Relaxed surfaces of Rb2VSe3 (C2/m)

Miller indices refer to the conventional cell with roughly a = 13.6 Å, b = 7.2 Å, c = 9.9 Å, beta = 124.7°. A slab's termination, or an adsorbate's site, needn't be the most stable one. Unless it was free, the lattice is the bulk crystal's, which may come from another functional.

A (11-1) slab with H added as an adsorbate (1 H, 8 Rb, 12 Se and 4 V atoms, net moment 1 μB), relaxed in r2SCAN+rVV10 with the first 12 atoms held:
25
Lattice="7.681 0 0 -0.6153 8.9357 0 0 0 26.1021" pbc="T T F"
Rb 6.101 5.663 7.047
Se 3.455 3.543 7.221
Se 1.826 6.972 7.377
Rb 1.115 1.147 7.712
V 2.29 4.962 8.534
Se 5.171 8.546 8.485
V 3.204 7.644 9.2
Se 0.353 4.035 9.36
Rb 5.159 2.453 10.241
Se 3.671 5.623 10.341
Se 2.677 0.095 10.604
Rb 7.065 6.889 11.14
Rb 1.714 2.967 12.5
Se 6.717 0.827 13.058
Rb 3.566 7.416 13.268
Se 4.937 4.202 13.408
Se 0.738 5.877 14.233
V 5.555 2.166 14.501
V 6.493 4.9 15.104
Se 3.631 1.173 15.246
Rb 0.024 8.724 15.971
H 4.802 7.434 16.075
Se 6.912 2.875 16.346
Rb 2.646 4.143 16.501
Se 5.38 6.294 16.821

A (11-1) slab with H added as an adsorbate (1 H, 8 Rb, 12 Se and 4 V atoms, net moment 1 μB), relaxed in r2SCAN+rVV10 with the first 12 atoms held:
25
Lattice="7.681 0 0 -0.6153 8.9357 0 0 0 26.1021" pbc="T T F"
Rb 6.101 5.663 7.047
Se 3.455 3.543 7.221
Se 1.826 6.972 7.377
Rb 1.115 1.147 7.712
V 2.29 4.962 8.534
Se 5.171 8.546 8.485
V 3.204 7.644 9.2
Se 0.353 4.035 9.36
Rb 5.159 2.453 10.241
Se 3.671 5.623 10.341
Se 2.677 0.095 10.604
Rb 7.065 6.889 11.14
Rb 1.723 2.971 12.471
Se 6.709 0.84 13.01
Rb 3.576 7.42 13.288
Se 4.945 4.22 13.385
Se 0.748 5.845 14.239
V 5.543 2.171 14.456
V 6.509 4.853 15.103
Se 3.603 1.202 15.18
Rb 0.011 8.727 15.886
Se 6.906 2.827 16.321
Rb 2.642 4.108 16.49
Se 5.253 6.389 16.606
H 5.845 5.911 17.865

A (11-1) slab with H added as an adsorbate (1 H, 8 Rb, 12 Se and 4 V atoms, net moment 1 μB), relaxed in r2SCAN+rVV10 with the first 12 atoms held:
25
Lattice="7.681 0 0 -0.6153 8.9357 0 0 0 26.1021" pbc="T T F"
Rb 6.101 5.663 7.047
Se 3.455 3.543 7.221
Se 1.826 6.972 7.377
Rb 1.115 1.147 7.712
V 2.29 4.962 8.534
Se 5.171 8.546 8.485
V 3.204 7.644 9.2
Se 0.353 4.035 9.36
Rb 5.159 2.453 10.241
Se 3.671 5.623 10.341
Se 2.677 0.095 10.604
Rb 7.065 6.889 11.14
Rb 1.654 3.12 12.41
Se 6.76 0.849 13.07
Se 5.434 4.308 13.247
Rb 3.671 7.431 13.339
Se 0.803 5.956 14.179
V 5.588 2.307 14.352
Se 3.544 1.47 14.853
V 6.657 5.027 15.367
Rb 0.119 8.748 15.931
Se 6.742 2.789 16.311
Se 5.295 6.505 16.363
Rb 2.705 4.315 16.504
H 0.061 5.063 16.615

A (11-1) slab with H added as an adsorbate (1 H, 8 Rb, 12 Se and 4 V atoms, net moment 1 μB), relaxed in r2SCAN+rVV10 with the first 12 atoms held:
25
Lattice="7.681 0 0 -0.6153 8.9357 0 0 0 26.1021" pbc="T T F"
Rb 6.101 5.663 7.047
Se 3.455 3.543 7.221
Se 1.826 6.972 7.377
Rb 1.115 1.147 7.712
V 2.29 4.962 8.534
Se 5.171 8.546 8.485
V 3.204 7.644 9.2
Se 0.353 4.035 9.36
Rb 5.159 2.453 10.241
Se 3.671 5.623 10.341
Se 2.677 0.095 10.604
Rb 7.065 6.889 11.14
Rb 1.742 3.074 12.391
Se 6.806 0.873 12.921
Se 5.129 4.3 13.365
Rb 3.685 7.484 13.382
Se 0.777 5.895 14.225
V 5.686 2.073 14.485
Se 3.478 1.444 14.862
V 6.543 4.963 15.055
H 5.918 0.875 15.579
Rb 0.102 8.791 15.891
Se 7.034 3.046 16.265
Se 5.456 6.405 16.389
Rb 2.816 4.259 16.464

A (11-1) slab with H added as an adsorbate (1 H, 8 Rb, 12 Se and 4 V atoms, net moment 1 μB), relaxed in r2SCAN+rVV10 with the first 12 atoms held:
25
Lattice="7.681 0 0 -0.6153 8.9357 0 0 0 26.1021" pbc="T T F"
Rb 6.101 5.663 7.047
Se 3.455 3.543 7.221
Se 1.826 6.972 7.377
Rb 1.115 1.147 7.712
V 2.29 4.962 8.534
Se 5.171 8.546 8.485
V 3.204 7.644 9.2
Se 0.353 4.035 9.36
Rb 5.159 2.453 10.241
Se 3.671 5.623 10.341
Se 2.677 0.095 10.604
Rb 7.065 6.889 11.14
Rb 1.584 3.079 12.458
Se 5.598 4.293 13.008
Se 6.703 0.824 13.161
Rb 3.617 7.425 13.409
Se 0.71 5.891 14.321
V 5.585 2.382 14.428
Se 3.538 1.543 14.974
V 6.485 4.851 15.238
H 5.055 3.878 15.295
Rb 0.027 8.683 15.96
Se 7.11 2.82 16.279
Se 5.307 6.31 16.518
Rb 2.628 4.28 16.661

A (11-1) slab (8 Rb, 12 Se and 4 V atoms), relaxed in r2SCAN+rVV10 with the first 12 atoms held:
24
Lattice="7.681 0 0 -0.6153 8.9357 0 0 0 26.1021" pbc="T T F"
Rb 6.101 5.663 7.047
Se 3.455 3.543 7.221
Se 1.826 6.972 7.377
Rb 1.115 1.147 7.712
V 2.29 4.962 8.534
Se 5.171 8.546 8.485
V 3.204 7.644 9.2
Se 0.353 4.035 9.36
Rb 5.159 2.453 10.241
Se 3.671 5.623 10.341
Se 2.677 0.095 10.604
Rb 7.065 6.889 11.14
Rb 1.746 3.008 12.463
Se 6.744 0.868 13
Se 5.133 4.273 13.264
Rb 3.647 7.447 13.363
Se 0.772 5.865 14.241
V 5.601 2.254 14.405
Se 3.635 1.351 15.123
V 6.515 4.939 15.068
Rb 0.011 8.755 15.895
Se 6.976 2.929 16.229
Se 5.352 6.36 16.38
Rb 2.708 4.237 16.55
